Relaxed structures: Fm-3m CaF2(110) on I-42d CuInS2(110)

2 cells of CaF2(110) on 1 of CuInS2(110), with [1-12] along [1-11]; the film is strained by +2.3% and +1.3% in the plane and −1.5% along its normal. The learned potential PET-MAD placed the film on the substrate, for up to three pairs of terminations. DFT then relaxed up to 6 Å on each side of the interface, with the rest of the substrate held and the rest of the film rigid, and the same atoms of each slab alone.

The interface (20 Ca, 12 Cu, 40 F, 12 In and 24 S atoms), relaxed in r2SCAN+rVV10:
108
Lattice="6.7768 0 0 -2.3177 6.3681 0 0 0 56" pbc="T T F"
S 1.046 3.769 7.544
S 5.702 0.843 7.668
Cu -0.854 2.984 8.344
In 1.35 5.997 8.276
Cu 2.058 3.312 9.526
S 4.342 3.916 9.613
In 0.067 0.03 9.693
S 2.329 0.976 9.833
S 1.138 4.064 11.519
In 5.593 3.179 11.628
Cu 1.089 6.367 11.628
S 5.591 0.704 11.753
S 2.187 0.704 13.465
Cu 0 0 13.578
In 2.23 3.184 13.578
S 4.546 4.072 13.69
S 5.705 0.888 15.408
In 3.388 0 15.521
Cu -1.159 3.184 15.521
S 1.028 3.888 15.634
S 4.416 3.888 17.352
In 0 0 17.465
Cu 2.23 3.184 17.465
S 2.316 0.888 17.577
S 1.157 4.072 19.295
Cu 3.388 0 19.408
In -1.159 3.184 19.408
S 5.575 0.704 19.521
S 2.187 0.704 21.239
Cu 0 0 21.352
In 2.23 3.184 21.352
S 4.546 4.072 21.465
S 5.705 0.888 23.182
In 3.388 0 23.295
Cu -1.159 3.184 23.295
S 1.028 3.888 23.408
S 4.402 3.896 25.104
In 6.767 0.005 25.237
S 2.303 0.886 25.347
Cu 2.212 3.191 25.269
In -1.12 3.21 27.123
S 5.459 0.739 27.238
S 1.2 4.045 27.156
Cu 0.957 6.326 27.216
Cu -2.097 6.285 28.565
S 2.216 0.619 29.117
In 2.354 3.014 29.153
S 4.547 4.128 29.152
F 1.28 3.815 30.829
F 5.739 0.705 31.451
F 3.527 2.279 31.463
Ca -1.045 3.021 31.518
Ca 1.229 6.298 31.494
F -0.725 5.222 31.801
Ca -2.132 6.215 33.241
F 0.216 2.319 33.263
Ca 2.431 3.024 33.344
F 2.329 5.342 33.251
F 2.436 0.727 33.376
F 4.593 3.804 33.391
F 5.811 0.652 35.14
F 3.561 2.228 35.245
Ca -0.978 3.047 35.215
F 1.266 3.838 35.221
F -0.995 5.423 35.198
Ca 1.24 6.215 35.208
F 2.418 0.657 37.09
F 0.163 2.236 37.09
Ca 2.404 3.038 37.091
F 4.647 3.841 37.09
F 2.392 5.42 37.09
Ca -2.143 6.222 37.091
F 5.806 0.657 38.979
F 3.551 2.236 38.98
Ca -0.984 3.038 38.98
F 1.259 3.841 38.979
F -0.996 5.42 38.98
Ca 1.245 6.222 38.98
F 2.418 0.657 40.868
F 0.163 2.236 40.869
Ca 2.404 3.038 40.87
F 4.647 3.841 40.868
F 2.392 5.42 40.869
Ca -2.143 6.222 40.87
F 5.806 0.657 42.758
F 3.551 2.236 42.758
Ca -0.984 3.038 42.759
F 1.259 3.841 42.758
F -0.996 5.42 42.758
Ca 1.245 6.222 42.759
Ca 2.406 3.038 44.618
Ca -2.142 6.222 44.618
F 2.423 0.654 44.657
F 0.165 2.236 44.656
F 4.652 3.838 44.657
F 2.394 5.42 44.656
F 5.801 0.662 46.512
F 3.561 2.233 46.509
F 1.254 3.846 46.512
F -0.987 5.417 46.509
Ca -0.982 3.037 46.622
Ca 1.248 6.221 46.622
Ca 2.409 3.037 48.251
Ca -2.138 6.221 48.251
F 2.357 0.703 48.437
F 0.239 2.187 48.438
F 4.587 3.887 48.437
F 2.468 5.371 48.438

The strained slab of Fm-3m CaF2(110) alone (20 Ca and 40 F atoms), relaxed in r2SCAN+rVV10:
60
Lattice="6.7768 0 0 -2.3177 6.3681 0 0 0 30.24" pbc="T T F"
F 5.711 0.718 6.623
F 3.585 2.207 6.624
F 1.165 3.902 6.623
F -0.963 5.391 6.624
Ca -1.015 3.055 6.791
Ca 1.215 6.239 6.791
Ca 2.373 3.055 8.43
Ca -2.174 6.239 8.43
F 2.38 0.678 8.536
F 0.137 2.248 8.536
F 4.609 3.861 8.536
F 2.366 5.433 8.537
F 5.775 0.672 10.393
F 3.517 2.253 10.393
Ca -1.017 3.055 10.428
F 1.228 3.856 10.392
F -1.03 5.438 10.393
Ca 1.213 6.239 10.428
F 2.384 0.674 12.286
F 0.129 2.253 12.287
Ca 2.37 3.055 12.288
F 4.614 3.858 12.286
F 2.358 5.437 12.287
Ca -2.177 6.239 12.288
F 5.773 0.674 14.176
F 3.517 2.253 14.176
Ca -1.018 3.055 14.177
F 1.225 3.858 14.176
F -1.03 5.437 14.176
Ca 1.211 6.239 14.177
F 2.384 0.674 16.065
F 0.129 2.253 16.066
Ca 2.37 3.055 16.066
F 4.614 3.858 16.065
F 2.358 5.437 16.066
Ca -2.177 6.239 16.066
F 5.773 0.674 17.955
F 3.517 2.253 17.955
Ca -1.018 3.055 17.956
F 1.225 3.858 17.955
F -1.03 5.437 17.955
Ca 1.211 6.239 17.956
Ca 2.372 3.054 19.815
Ca -2.175 6.238 19.815
F 2.389 0.671 19.854
F 0.131 2.253 19.853
F 4.618 3.855 19.854
F 2.361 5.437 19.853
F 5.768 0.679 21.709
F 3.527 2.249 21.706
F 1.22 3.863 21.709
F -1.02 5.433 21.706
Ca -1.015 3.054 21.819
Ca 1.214 6.238 21.819
Ca 2.376 3.053 23.448
Ca -2.172 6.237 23.448
F 2.324 0.719 23.634
F 0.205 2.203 23.634
F 4.553 3.903 23.634
F 2.435 5.387 23.634
